Relaxed surfaces of IrAl15Ti8O40 (P1)

Miller indices refer to the conventional cell with roughly a = 7.2 Å, b = 10.2 Å, c = 9.7 Å, alpha = 90.0°, beta = 90.1°, gamma = 111.8°. A slab's termination, or an adsorbate's site, needn't be the most stable one. Unless it was free, the lattice is the bulk crystal's, which may come from another functional.

A (1-10) slab (30 Al, 2 Ir, 80 O and 16 Ti atoms), relaxed in r2SCAN with the first 56 atoms held:
128
Lattice="9.647 0 0 -0.0339 10.0537 0 0 0 27.0223" pbc="T T F"
O 7.177 1.686 11.038
O 7.164 6.667 11.051
Ti 2.405 2.091 11.204
Ti 2.398 7.115 11.18
Al 5.353 2.495 11.323
Al 9.127 2.55 11.291
Al 5.345 7.503 11.381
Al 9.136 7.51 11.429
O 1.134 3.343 11.637
O 3.689 3.321 11.668
O 3.68 8.342 11.669
O 1.137 8.353 11.688
O 5.933 4.105 11.992
O 8.512 4.129 11.972
O 8.517 9.131 11.98
O 5.921 9.152 11.954
Al 0.548 4.937 12.317
Al 4.249 4.943 12.309
Al 0.571 9.997 12.251
Al 4.203 9.967 12.286
Ti 7.273 0.287 12.426
Ti 7.207 5.33 12.453
O 2.381 0.778 12.633
O 2.396 5.768 12.641
O 9.076 1.445 12.714
O 5.429 1.419 12.857
O 5.415 6.449 12.896
O 9.005 6.445 12.9
O 0.639 9.642 14.122
O 4.024 9.715 14.146
O 0.608 4.683 14.164
O 4.156 4.694 14.151
O 7.115 0.202 14.364
O 7.199 5.416 14.404
Al 2.376 0.727 14.558
Ti 2.388 5.805 14.584
Ir 9.029 1.084 14.693
Al 5.329 6.212 14.732
Al 9.09 6.203 14.731
Ti 5.29 1.224 14.756
O 1.122 1.955 15.013
O 3.62 2 15.056
O 1.105 7.015 15.091
O 3.656 7.034 15.058
O 5.886 2.847 15.376
O 8.42 2.864 15.379
O 5.9 7.827 15.388
O 8.502 7.813 15.367
Al 0.549 3.555 15.636
Al 4.181 3.643 15.683
Al 0.558 8.642 15.73
Al 4.191 8.653 15.695
Ti 7.216 4.126 15.871
Ti 7.226 9.007 15.851
O 2.411 4.452 15.99
O 2.353 9.518 16.009
O 0.661 2.523 7.378
O 4.123 2.509 7.39
O 4.017 7.516 7.417
O 0.864 7.42 7.455
O 7.11 8.089 7.692
O 7.195 3.196 7.762
Ti 2.401 3.344 7.813
Al 2.391 8.43 7.943
Ti 5.309 8.766 8.035
Ir 9.123 8.852 7.953
Al 5.337 3.825 8.101
Al 9.107 3.816 8.091
O 1.156 9.804 8.078
O 3.67 4.725 8.175
O 3.628 9.745 8.232
O 1.146 4.68 8.309
O 8.542 5.502 8.405
O 5.898 0.514 8.464
O 8.484 0.595 8.475
O 5.891 5.519 8.525
Al 0.555 1.301 8.838
Al 4.23 1.287 8.86
Al 0.601 6.287 8.877
Al 4.166 6.287 8.891
Ti 7.196 1.782 9.006
Ti 7.254 6.704 8.97
O 2.413 2.114 9.227
O 2.45 7.166 9.309
O 5.393 2.768 9.535
O 9.006 2.785 9.53
O 8.995 7.692 9.535
O 5.41 7.804 9.566
O 0.69 0.97 10.667
O 4.149 0.982 10.741
O 0.624 6.024 10.769
O 4.166 5.998 10.757
O 5.443 0.093 16.318
O 5.439 5.148 16.296
O 8.926 5.165 16.302
O 9.027 0.026 16.436
O 0.585 3.351 17.451
O 4.179 3.353 17.483
O 0.615 8.345 17.527
O 4.157 8.375 17.499
O 7.191 3.994 17.808
O 7.145 8.972 17.809
Ti 2.377 4.377 18.045
Ti 2.368 9.405 18.042
Al 5.341 4.799 18.173
Al 9.062 4.808 18.162
Al 5.333 9.803 18.206
Al 9.075 9.82 18.262
O 1.113 0.585 18.609
O 3.709 0.583 18.581
O 1.078 5.605 18.564
O 3.675 5.608 18.564
O 5.959 1.355 18.787
O 5.914 6.376 18.834
O 8.476 6.378 18.836
O 8.5 1.351 18.866
Al 0.518 2.284 18.902
Al 4.277 2.271 18.901
Al 0.509 7.29 18.946
Al 4.226 7.305 18.934
Ti 7.213 2.728 19.197
O 2.373 2.952 19.25
Ti 7.18 7.736 19.211
O 2.387 7.964 19.285
O 5.472 3.558 19.628
O 8.945 3.582 19.601
O 5.449 8.587 19.657
O 8.922 8.587 19.654

A (1-10) slab (30 Al, 2 Ir, 80 O and 16 Ti atoms), relaxed in r2SCAN with the first 57 atoms held:
128
Lattice="9.647 0 0 -0.0339 10.0537 0 0 0 27.1867" pbc="T T F"
O 7.115 0.202 11.025
O 7.199 5.416 11.064
Al 2.376 0.727 11.218
Ti 2.388 5.805 11.245
Ir 9.029 1.084 11.354
Ti 5.29 1.224 11.417
Al 5.329 6.212 11.393
Al 9.09 6.203 11.392
O 1.122 1.955 11.674
O 3.62 2 11.716
O 3.656 7.034 11.719
O 1.105 7.015 11.752
O 5.886 2.847 12.037
O 8.42 2.864 12.04
O 5.9 7.827 12.049
O 8.502 7.813 12.028
Al 0.549 3.555 12.297
Al 4.181 3.643 12.344
Al 0.558 8.642 12.391
Al 4.191 8.653 12.356
Ti 7.216 4.126 12.532
Ti 7.226 9.007 12.511
O 2.411 4.452 12.65
O 2.353 9.518 12.67
O 5.423 5.156 12.922
O 8.935 5.175 12.925
O 5.431 0.089 12.955
O 9.048 0.017 13.065
O 0.652 3.384 14.122
O 4.143 3.386 14.192
O 0.648 8.382 14.236
O 4.124 8.403 14.204
O 7.155 4.087 14.471
O 7.141 9.068 14.484
Ti 2.383 4.492 14.637
Ti 2.376 9.516 14.613
Al 9.104 4.951 14.724
Al 5.331 4.896 14.755
Al 5.322 9.904 14.814
Al 9.114 9.912 14.861
O 1.149 0.7 15.121
O 3.692 0.689 15.102
O 1.111 5.745 15.07
O 3.667 5.723 15.1
O 5.932 1.5 15.387
O 8.529 1.478 15.413
O 5.911 6.506 15.425
O 8.49 6.53 15.405
Al 0.583 2.345 15.684
Al 4.215 2.314 15.718
Al 0.526 7.339 15.75
Al 4.226 7.344 15.741
Ti 7.25 2.688 15.858
Ti 7.185 7.731 15.885
O 2.359 3.179 16.065
O 9.054 3.846 16.147
O 2.374 8.17 16.074
O 0.736 1.261 7.342
O 4.122 1.22 7.443
O 0.668 6.262 7.448
O 4.117 6.257 7.456
O 7.196 1.87 7.772
O 7.214 6.893 7.83
Ti 2.412 2.08 7.887
Ti 2.391 7.094 7.874
Al 9.141 2.582 8.044
Al 5.361 2.533 8.106
O 1.14 3.484 8.208
O 3.702 3.457 8.226
Al 5.334 7.561 8.171
Al 9.107 7.556 8.159
O 1.125 8.487 8.212
O 3.657 8.466 8.267
O 5.933 4.22 8.527
O 8.527 4.239 8.478
O 8.527 9.249 8.472
O 5.898 9.259 8.499
Al 0.607 0.029 8.842
Al 4.231 0.003 8.892
Al 0.544 5.034 8.908
Al 4.26 5.026 8.908
Ti 7.271 0.418 8.994
Ti 7.222 5.46 9.035
O 2.375 0.866 9.318
O 2.375 5.859 9.301
O 9.108 1.48 9.408
O 5.428 1.454 9.544
O 5.404 6.486 9.594
O 9.033 6.483 9.592
O 0.616 4.689 10.797
O 4.143 4.703 10.78
O 0.64 9.646 10.752
O 4.019 9.73 10.783
O 5.437 3.82 16.322
O 8.976 8.841 16.348
O 5.412 8.852 16.363
O 0.627 1.945 17.495
O 4.073 2.038 17.514
O 0.562 7.06 17.547
O 4.15 7.072 17.543
O 7.118 2.505 17.769
O 7.19 7.721 17.839
Al 2.371 3.067 18.055
Ti 2.358 8.101 18.085
Ir 8.993 3.371 18.208
Al 9.06 8.526 18.199
Al 5.318 8.554 18.232
Ti 5.306 3.526 18.269
O 1.068 4.268 18.578
O 3.617 4.332 18.569
O 3.638 9.337 18.594
O 1.056 9.315 18.663
O 8.472 0.061 18.766
O 5.894 5.116 18.94
O 5.898 0.07 18.957
Al 0.679 0.993 19.028
Al 4.161 0.995 18.979
O 8.421 5.14 18.956
Al 0.51 5.964 18.957
Al 4.173 6.024 18.976
Ti 7.297 1.359 19.235
O 2.4 1.665 19.322
Ti 7.21 6.543 19.312
O 2.352 6.651 19.317
O 5.428 2.301 19.688
O 5.435 7.321 19.681
O 8.917 7.345 19.686
O 9.062 2.148 19.902

A (1-20) slab (45 Al, 3 Ir, 120 O and 24 Ti atoms), relaxed in r2SCAN with the first 76 atoms held:
192
Lattice="9.647 0 0 -0.0562 14.1769 0 0 0 28.8341" pbc="T T F"
Al 5.329 8.463 11.648
O 1.105 9.34 11.58
O 7.199 7.607 11.739
Ti 2.388 8.035 11.712
Al 9.09 8.454 11.651
O 0.608 6.848 11.879
O 4.156 6.852 11.863
O 9.076 3.311 12.152
O 5.429 3.356 12.29
O 2.381 2.686 12.399
Al 0.605 1.771 12.462
Al 4.237 1.76 12.507
Ti 7.273 2.156 12.452
O 5.955 0.887 12.605
O 8.551 0.88 12.638
O 3.714 0.039 12.742
O 1.171 0.057 12.753
Ti 2.376 12.904 12.898
Al 5.322 13.341 12.89
Al 9.114 13.37 12.928
O 7.141 12.449 12.999
O 0.648 11.728 13.109
O 4.124 11.731 13.071
O 5.423 8.266 13.495
O 8.935 8.284 13.489
Ti 7.216 7.174 13.645
O 2.411 7.518 13.593
Al 0.549 6.561 13.711
Al 4.181 6.661 13.711
O 5.886 5.814 13.821
O 8.42 5.831 13.816
O 1.122 4.858 13.928
O 3.62 4.917 13.944
Al 2.376 3.561 14.115
Ir 9.029 3.939 14.063
Ti 5.29 4.092 14.052
O 7.115 3.008 14.195
O 0.673 2.352 14.276
O 4.058 2.428 14.262
O 5.393 13.138 14.724
O 8.982 13.137 14.729
O 2.374 12.419 14.825
Al 0.526 11.534 14.937
Al 4.226 11.535 14.927
Ti 7.185 11.944 14.869
O 5.911 10.648 15.05
O 8.49 10.659 15.02
O 1.111 9.809 15.101
O 3.667 9.804 15.139
Al 5.331 8.914 15.23
Al 9.104 8.947 15.177
Ti 2.383 8.501 15.319
O 0.652 7.282 15.396
O 7.155 8.066 15.367
O 4.143 7.318 15.457
O 5.431 3.83 15.945
O 2.387 3.145 15.993
Al 4.225 2.235 16.131
Ti 7.26 2.62 16.098
O 9.048 3.819 16.076
O 8.536 1.341 16.244
Al 0.592 2.242 16.166
O 3.69 0.509 16.344
O 5.934 1.363 16.255
O 1.138 0.508 16.382
O 7.176 12.951 16.542
Ti 2.365 13.379 16.514
Al 5.306 13.807 16.45
Al 9.067 13.799 16.453
O 0.586 12.193 16.682
O 4.134 12.196 16.665
O 9.054 8.655 16.955
O 5.406 8.701 17.093
O 2.359 8.031 17.201
Al 0.583 7.115 17.265
Ti 7.25 7.5 17.254
O 9.017 11.709 7.178
O 0.78 8.885 7.434
O 5.527 9.516 7.459
O 5.44 11.957 7.541
O 2.426 11.453 7.629
Al 0.817 10.635 7.735
Ti 7.258 10.942 7.725
Al 4.09 10.588 7.906
O 4.098 6.703 8.087
O 8.054 9.483 8.114
O 7.208 7.108 8.198
Ti 2.363 7.57 8.181
Al 5.518 7.902 8.168
Al 9.027 7.963 8.195
O 0.647 6.583 8.276
O 3.169 9.094 8.338
O 5.475 2.729 8.672
O 8.957 2.733 8.676
O 8.472 0.405 8.832
O 5.942 0.403 8.863
Ti 7.248 1.865 8.855
O 2.408 1.988 8.855
Al 0.571 1.202 9.029
Al 4.207 1.312 9.04
O 1.053 13.635 8.96
Ir 8.977 12.654 9.104
O 3.631 13.751 9.07
Ti 5.326 12.871 9.179
Al 2.394 12.43 9.254
O 7.111 11.759 9.436
O 0.597 11.078 9.48
O 4.055 11.302 9.561
O 5.418 7.787 9.942
Ti 7.229 6.575 10.031
O 2.402 7.016 10.039
O 9.002 7.777 9.979
Al 0.54 6.169 10.101
Al 4.232 6.194 10.095
O 1.123 4.427 10.214
O 3.684 4.44 10.212
O 5.905 5.291 10.164
O 8.513 5.271 10.172
Al 9.135 3.56 10.338
Ti 2.397 3.105 10.432
Al 5.338 3.555 10.375
O 0.644 1.907 10.648
O 7.185 2.676 10.557
O 4.192 1.973 10.697
O 5.44 12.676 11.139
O 2.31 12.022 11.167
O 9.008 12.67 11.184
Ti 7.217 11.439 11.35
Al 0.559 11.088 11.356
Al 4.208 11.077 11.36
O 5.899 10.187 11.468
O 8.504 10.182 11.493
O 3.655 9.346 11.553
Al 4.231 7.106 17.28
O 5.946 6.223 17.412
O 8.53 6.222 17.414
O 3.703 5.379 17.516
O 1.152 5.397 17.554
Ti 2.422 4.072 17.684
Al 5.369 4.49 17.677
Al 9.153 4.539 17.7
O 7.141 3.57 17.819
O 0.713 2.868 17.93
O 4.158 2.891 17.89
O 5.378 13.64 18.263
O 8.952 13.618 18.257
O 2.378 12.888 18.391
Al 4.184 12.037 18.541
Ti 7.192 12.56 18.534
Al 0.478 11.929 18.561
O 5.864 11.207 18.711
O 1.08 10.215 18.813
O 3.614 10.308 18.767
O 8.408 11.192 18.756
Al 2.392 8.965 18.929
Ti 5.284 9.447 18.9
O 4.063 7.797 18.971
O 7.102 8.35 18.97
Ir 9.003 9.248 18.969
O 0.622 7.645 19.061
O 5.412 4.329 19.51
O 8.998 4.28 19.46
O 2.441 3.623 19.627
Ti 7.226 3.118 19.746
Al 0.572 2.724 19.79
Al 4.214 2.777 19.791
Al 5.329 0.139 19.911
Al 9.111 0.102 19.909
O 8.527 1.829 19.935
O 5.885 1.865 20.005
O 1.114 1.017 20.082
O 3.656 1.061 20.059
O 7.177 13.607 20.095
Ti 2.343 13.777 20.064
O 0.635 12.831 20.232
O 4.073 12.875 20.263
O 8.064 6.45 20.747
O 5.419 9.008 20.724
Al 4.104 7.607 20.764
Ti 7.241 7.945 20.816
O 2.418 8.483 20.761
O 3.247 6.035 20.864
Al 0.807 7.679 20.868
Al 9.026 4.963 21.119
O 9.003 8.845 21.099
Al 5.507 4.929 21.183
Ti 2.379 4.589 21.273
O 0.654 3.611 21.436
O 7.213 4.148 21.359
O 5.59 6.683 21.448
O 4.113 3.753 21.596
O 0.778 6.056 21.588

A (110) slab (45 Al, 3 Ir, 120 O and 24 Ti atoms), relaxed in r2SCAN with the first 64 atoms held:
192
Lattice="9.647 0 0 0.0108 14.5263 0 0 0 27.9336" pbc="T T F"
O 5.956 3.618 12.047
O 8.547 7.257 12.037
O 8.562 10.892 12.041
O 5.908 0.008 12.096
O 8.443 0.011 12.113
O 8.535 3.645 12.061
O 5.945 7.243 12.057
O 5.965 10.924 12.052
Al 0.571 0.021 12.851
Al 4.204 0.009 12.95
Al 0.57 3.616 12.94
Al 4.271 3.626 12.942
Al 0.603 7.218 12.941
Al 4.236 7.255 12.938
Al 4.248 10.909 12.931
Al 0.616 10.952 12.947
Ti 7.271 7.238 13.324
O 0.684 9.079 13.292
Ti 7.284 10.913 13.33
O 0.631 1.801 13.37
O 4.178 1.818 13.375
Ti 7.229 3.631 13.355
O 0.692 5.404 13.366
O 4.168 5.442 13.373
O 4.069 9.083 13.369
O 4.176 12.72 13.378
O 0.685 12.784 13.351
Ti 7.239 0.009 13.468
O 2.433 0.016 13.815
O 2.418 3.614 13.832
O 2.398 7.275 13.859
O 2.392 10.898 13.863
O 7.126 9.076 13.952
O 7.221 1.843 14.14
O 7.186 5.421 14.095
O 7.188 12.713 14.133
O 9.059 7.107 14.516
O 5.442 7.235 14.544
Al 2.387 9.085 14.511
O 5.439 10.92 14.541
O 9.087 11.063 14.514
O 5.445 0.018 14.57
O 8.958 0.021 14.588
Ti 2.41 1.816 14.569
O 5.437 3.622 14.558
O 9.027 3.617 14.557
Ti 2.42 5.463 14.559
Ti 2.416 12.704 14.57
Ir 9.04 9.087 14.893
Al 5.351 1.825 15.001
Al 9.112 1.823 14.992
Al 5.367 5.416 14.993
Al 9.159 5.374 15.018
Ti 5.301 9.079 15.046
Al 5.364 12.74 14.99
Al 9.138 12.789 15.03
O 1.133 9.104 15.821
O 1.127 1.78 15.88
O 3.678 1.818 15.886
O 1.16 5.437 15.897
O 3.702 5.451 15.88
O 3.631 9.081 15.878
O 3.7 12.717 15.885
O 1.145 12.754 15.895
O 8.7 1.86 7.323
O 8.644 5.46 7.335
O 8.68 9.062 7.349
O 8.719 12.682 7.331
O 5.77 1.836 7.356
O 5.767 5.462 7.356
O 5.793 9.073 7.359
O 5.788 12.689 7.351
Ti 7.251 1.857 8.328
Ti 7.266 12.672 8.331
Al 4.345 1.829 8.429
Al 0.49 1.888 8.392
Al 0.431 5.454 8.372
Ti 7.21 5.465 8.369
Al 0.463 9.059 8.399
Al 4.386 9.076 8.443
Ti 7.238 9.064 8.372
Al 0.495 12.67 8.417
Al 4.362 12.699 8.419
O 0.822 3.69 8.503
Al 4.368 5.46 8.452
O 0.723 0.016 8.578
O 0.72 7.249 8.604
O 0.763 10.851 8.579
O 4.141 10.889 8.637
O 4.155 3.64 8.658
O 4.163 7.274 8.655
O 4.079 14.524 8.652
O 7.178 0.002 9.137
O 2.423 1.809 9.107
O 2.487 5.467 9.103
O 2.446 9.064 9.084
O 2.41 12.726 9.102
O 7.204 3.671 9.315
O 7.248 7.265 9.326
O 7.23 10.856 9.309
Al 2.416 0.01 9.828
O 5.444 1.853 9.925
O 9.081 2.008 9.873
Ti 2.417 3.632 9.881
O 5.436 5.469 9.946
O 9.059 5.457 9.901
Ti 2.432 7.259 9.885
O 5.441 9.069 9.949
O 9.081 9.053 9.921
Ti 2.426 10.904 9.872
O 9.073 12.556 9.893
O 5.458 12.669 9.915
Ir 9.041 0.019 10.218
Al 5.45 3.675 10.303
Al 8.985 3.715 10.349
Al 5.459 7.267 10.316
Al 9.039 7.256 10.297
Al 9.043 10.82 10.321
Al 5.477 10.857 10.312
Ti 5.419 0 10.361
O 1.162 0.032 11.141
O 3.717 3.632 11.185
O 1.121 3.673 11.164
O 1.13 7.225 11.17
O 3.708 7.271 11.189
O 1.153 10.88 11.177
O 3.731 10.902 11.172
O 3.696 14.523 11.163
O 8.558 5.436 16.747
O 5.939 12.691 16.739
O 5.913 1.777 16.759
O 8.546 1.822 16.75
O 5.934 5.496 16.752
O 5.886 9.092 16.792
O 8.457 9.086 16.842
O 8.547 12.729 16.778
Al 0.704 9.118 17.522
Al 0.627 1.743 17.632
Al 4.152 1.78 17.609
Al 0.628 5.541 17.645
Al 4.171 5.492 17.604
Al 4.103 9.102 17.618
Al 0.657 12.684 17.626
Al 4.171 12.692 17.622
Ti 7.242 1.817 18.03
O 4.171 3.636 17.958
Ti 7.257 5.444 18.034
O 4.16 7.29 17.996
O 0.623 7.368 18.009
O 0.56 10.871 18.019
O 4.18 10.892 17.984
Ti 7.215 12.718 18.035
O 0.663 14.476 18.02
O 4.159 14.511 17.99
O 0.602 3.63 18.059
Ti 7.229 9.082 18.165
O 2.386 1.868 18.586
O 2.378 5.418 18.588
O 2.411 9.106 18.599
O 2.403 12.683 18.624
O 7.019 3.633 18.663
O 7.1 14.497 18.806
O 7.103 7.263 18.856
O 7.213 10.928 18.887
O 9.023 5.637 19.249
O 8.956 1.635 19.284
O 5.442 1.778 19.308
O 5.43 5.486 19.297
O 5.476 9.114 19.298
O 5.447 12.683 19.257
O 8.938 12.708 19.336
Al 2.219 3.636 19.392
Ti 2.454 0.009 19.545
Ir 8.947 3.639 19.533
Ti 2.458 7.262 19.545
Al 5.27 7.308 19.469
O 8.804 9.094 19.47
Al 5.225 10.902 19.493
Al 9.169 10.895 19.538
Al 5.275 14.483 19.456
Ti 5.062 3.632 19.593
Al 9.301 7.377 19.568
Ti 2.392 10.899 19.575
Al 9.324 14.439 19.563
O 0.919 3.635 20.546
O 3.632 3.637 20.533
O 3.88 7.293 20.576
O 1.058 7.352 20.612
O 0.947 10.89 20.592
O 3.831 10.895 20.59
O 1.069 14.467 20.622
O 3.892 14.506 20.572

A (101) slab (30 Al, 2 Ir, 80 O and 16 Ti atoms), relaxed in r2SCAN with the first 52 atoms held:
128
Lattice="10.2186 0 0 -2.6787 11.745 0 0 0 26.8689" pbc="T T F"
Ti 4.025 1.916 11.308
Al 4.34 10.029 11.365
Ir 6.897 11.52 11.403
Ti -0.258 7.925 11.517
O -0.793 5.87 11.638
O 8.031 8.059 11.667
O 0.394 9.626 11.748
O 3.578 6.589 11.83
O 7.643 0.087 11.885
Al 7.611 6.058 12.034
Al 3.176 4.764 12.129
O 7.219 4.198 12.359
O 2.923 10.643 12.411
O 0.236 1.237 12.453
O 1.372 4.94 12.548
O 2.796 2.785 12.552
Al 1.138 10.996 12.705
Ti 0.857 2.911 12.762
Al 6.717 8.863 12.822
O 6.19 6.903 12.941
Al 6.334 0.71 12.962
O 4.809 8.998 13.034
O 7.336 10.551 13.063
O 4.561 1.045 13.213
O 0.355 7.526 13.204
Al 4.367 7.026 13.41
Al -0.037 5.699 13.484
O 3.95 5.178 13.74
O -0.277 11.636 13.738
O 7.183 2.063 13.836
O -0.457 3.772 13.901
O 8.358 5.886 13.884
Al 0.582 0.143 13.996
Ti 7.795 3.759 14.046
Ti 3.52 9.805 14.243
Al 3.166 1.662 14.257
O 2.956 7.774 14.375
O 1.544 9.923 14.407
O 7.339 8.528 14.531
O 4.112 11.524 14.517
O 1.38 2.056 14.553
Al 1.144 7.946 14.802
Ti 6.954 6.734 14.87
O 9.463 0.771 15.085
O 6.447 4.682 15.105
O 0.724 6.11 15.105
O 3.951 3.022 15.195
O 5.085 6.847 15.278
Al 7.65 1.102 15.441
Ti 4.526 4.726 15.421
Al 0.02 2.599 15.635
Ti 0.284 10.771 15.62
O -0.221 6.695 7.425
O 8.954 3.331 7.615
O 7.424 5.243 7.735
Al -0.985 5.202 7.764
O 6.8 1.644 8.193
Al 7.157 3.41 8.16
O 2.251 8.059 8.45
Al 0.49 7.709 8.617
Ti 6.228 6.211 8.879
O 6.768 7.886 8.933
O 5.644 3.95 8.961
O 4.308 6.06 9.035
O 1.082 10.35 8.981
O -0.088 4.718 9.182
Al 2.634 9.674 9.162
Ti 9.531 2.847 9.424
Al 3.978 4.189 9.575
O -0.788 8.513 9.604
O 3.869 10.931 9.611
O 9.113 0.987 9.746
O 3.458 2.476 9.715
Ti 7.17 0.925 9.752
O 7.839 3.225 9.93
Al 7.669 8.972 10.037
Ti 3.003 6.971 10.085
Al -0.065 10.598 10.228
O 2.474 4.919 10.286
O 1.032 6.95 10.33
O -1.834 10.669 10.27
O 6.789 5.679 10.496
O 3.419 8.741 10.517
Al 0.667 5.097 10.738
Al 6.354 3.793 10.842
O 6.133 9.649 10.949
O 0.308 3.251 10.981
O 5.974 1.858 11.084
O 3.325 0.219 11.167
O 4.641 4.065 11.31
O -0.318 8.645 15.652
O -1.657 10.844 15.802
O 3.575 0.754 15.863
O 8.397 2.846 16.02
O 3.985 9.426 16.049
Al 8.162 8.965 16.066
Al 3.635 7.582 16.155
O 0.819 3.972 16.446
O 6.19 1.748 16.53
O 7.788 7.067 16.48
O 3.272 5.596 16.647
Al 4.473 2.083 16.682
O 1.876 7.761 16.657
Ti 1.288 5.739 16.865
O 6.719 9.534 16.968
O 5.417 11.712 17.063
Ti 7.304 11.719 17.143
O 0.857 10.235 17.234
O 0.527 1.723 17.3
O 5.282 4.104 17.334
Ir 7.095 3.375 17.403
Al 0.338 8.539 17.383
Al 5.047 9.964 17.372
O 4.605 7.648 17.636
Al 1.608 3.058 17.788
O 3.338 2.725 17.929
O 0.072 6.732 17.954
O -1.344 8.781 18.032
O 7.945 4.966 18.174
Ti 8.389 6.637 18.177
Al 3.737 4.648 18.295
O 1.914 4.655 18.55
Al 7.268 9.362 18.718
O 7.658 11.103 18.762
O 5.386 9.471 19.122
Ti 5.179 7.438 19.219
O 7.07 7.556 19.303
O 4.443 5.803 19.48
